Relaxed structures: Cu5Ge

In Cu5Ge, one Ge atom in 4 was replaced by Zn, Ga or As. All runs used one cell of 24 atoms, in which the atoms and the lattice relaxed.

Cu5Ge (R32), relaxed in PBEsol (GPAW):
{"group": "R32", "cell": {"a": 4.459, "c": 12.553}, "sites": [["Cu", "6c", 0, 0, 0.167], ["Cu", "9d", 0, 0.3318, 0], ["Ge", "3b", 0, 0, 0.5]]}

Cu5Ge (R32), relaxed in BEEF-vdW (VASP):
{"group": "R32", "cell": {"a": 4.562, "c": 12.828}, "sites": [["Cu", "6c", 0, 0, 0.1667], ["Cu", "9d", 0, 0.3319, 0], ["Ge", "3b", 0, 0, 0.5]]}

Zn substituting for Ge in Cu5Ge (R32), 1 in 4, relaxed in r2SCAN (VASP):
{"group": "R32", "cell": {"a": 8.894, "c": 12.59}, "sites": [["Cu", "6c", 0, 0, 0.1655], ["Cu", "9d", 0, 0.335, 0], ["Cu", "9d", 0, 0.8332, 0], ["Cu", "18f", 0.0004, 0.8337, 0.6667], ["Cu", "18f", 0.0018, 0.5003, 0.1662], ["Ge", "9e", 0, 0.5016, 0.5], ["Zn", "3b", 0, 0, 0.5]]}

Zn substituting for Ge in Cu5Ge (R32), 1 in 4, relaxed in PBEsol (GPAW):
{"group": "R32", "cell": {"a": 8.883, "c": 12.574}, "sites": [["Cu", "6c", 0, 0, 0.166], ["Cu", "9d", 0, 0.3353, 0], ["Cu", "9d", 0, 0.8335, 0], ["Cu", "18f", 0.0001, 0.8335, 0.6666], ["Cu", "18f", 0.002, 0.5006, 0.1665], ["Ge", "9e", 0, 0.5011, 0.5], ["Zn", "3b", 0, 0, 0.5]]}

Zn substituting for Ge in Cu5Ge (R32), 1 in 4, relaxed in BEEF-vdW (VASP):
{"group": "R32", "cell": {"a": 9.089, "c": 12.864}, "sites": [["Cu", "6c", 0, 0, 0.1658], ["Cu", "9d", 0, 0.3353, 0], ["Cu", "9d", 0, 0.8336, 0], ["Cu", "18f", 0.0002, 0.8334, 0.6668], ["Cu", "18f", 0.0019, 0.5005, 0.1664], ["Ge", "9e", 0, 0.5014, 0.5], ["Zn", "3b", 0, 0, 0.5]]}

Ga substituting for Ge in Cu5Ge (R32), 1 in 4, relaxed in r2SCAN (VASP):
{"group": "R32", "cell": {"a": 8.913, "c": 12.564}, "sites": [["Cu", "6c", 0, 0, 0.1658], ["Cu", "9d", 0, 0.3341, 0], ["Cu", "9d", 0, 0.8335, 0], ["Cu", "18f", 0.0003, 0.8336, 0.6666], ["Cu", "18f", 0.001, 0.4998, 0.1661], ["Ga", "3b", 0, 0, 0.5], ["Ge", "9e", 0, 0.5021, 0.5]]}

Ga substituting for Ge in Cu5Ge (R32), 1 in 4, relaxed in PBEsol (GPAW):
{"group": "R32", "cell": {"a": 8.904, "c": 12.558}, "sites": [["Cu", "6c", 0, 0, 0.1664], ["Cu", "9d", 0, 0.3345, 0], ["Cu", "9d", 0, 0.8339, 0], ["Cu", "18f", 0.0001, 0.8332, 0.3332], ["Cu", "18f", 0.0008, 0.4999, 0.1667], ["Ga", "3b", 0, 0, 0.5], ["Ge", "9e", 0, 0.5014, 0.5]]}

Ga substituting for Ge in Cu5Ge (R32), 1 in 4, relaxed in BEEF-vdW (VASP):
{"group": "R32", "cell": {"a": 9.11, "c": 12.839}, "sites": [["Cu", "6c", 0, 0, 0.1661], ["Cu", "9d", 0, 0.3342, 0], ["Cu", "9d", 0, 0.8338, 0], ["Cu", "18f", 0.0002, 0.8334, 0.3334], ["Cu", "18f", 0.001, 0.4997, 0.1664], ["Ga", "3b", 0, 0, 0.5], ["Ge", "9e", 0, 0.5025, 0.5]]}

As substituting for Ge in Cu5Ge (R32), 1 in 4, relaxed in r2SCAN (VASP):
{"group": "R32", "cell": {"a": 8.951, "c": 12.566}, "sites": [["As", "3b", 0, 0, 0.5], ["Cu", "6c", 0, 0, 0.166], ["Cu", "9d", 0, 0.3333, 0], ["Cu", "9d", 0, 0.8336, 0], ["Cu", "18f", 0.001, 0.8327, 0.3326], ["Cu", "18f", 0.0021, 0.5016, 0.8336], ["Ge", "9e", 0, 0.4983, 0.5]]}

As substituting for Ge in Cu5Ge (R32), 1 in 4, relaxed in PBEsol (GPAW):
{"group": "R32", "cell": {"a": 8.942, "c": 12.546}, "sites": [["As", "3b", 0, 0, 0.5], ["Cu", "6c", 0, 0, 0.1666], ["Cu", "9d", 0, 0.3339, 0], ["Cu", "9d", 0, 0.8341, 0], ["Cu", "18f", 0.0013, 0.8327, 0.3327], ["Cu", "18f", 0.0018, 0.5013, 0.833], ["Ge", "9e", 0, 0.4988, 0.5]]}

As substituting for Ge in Cu5Ge (R32), 1 in 4, relaxed in BEEF-vdW (VASP):
{"group": "R32", "cell": {"a": 9.15, "c": 12.831}, "sites": [["As", "3b", 0, 0, 0.5], ["Cu", "6c", 0, 0, 0.1662], ["Cu", "9d", 0, 0.3341, 0], ["Cu", "9d", 0, 0.8342, 0], ["Cu", "18f", 0.0011, 0.8325, 0.3325], ["Cu", "18f", 0.0021, 0.5015, 0.8334], ["Ge", "9e", 0, 0.4984, 0.5]]}
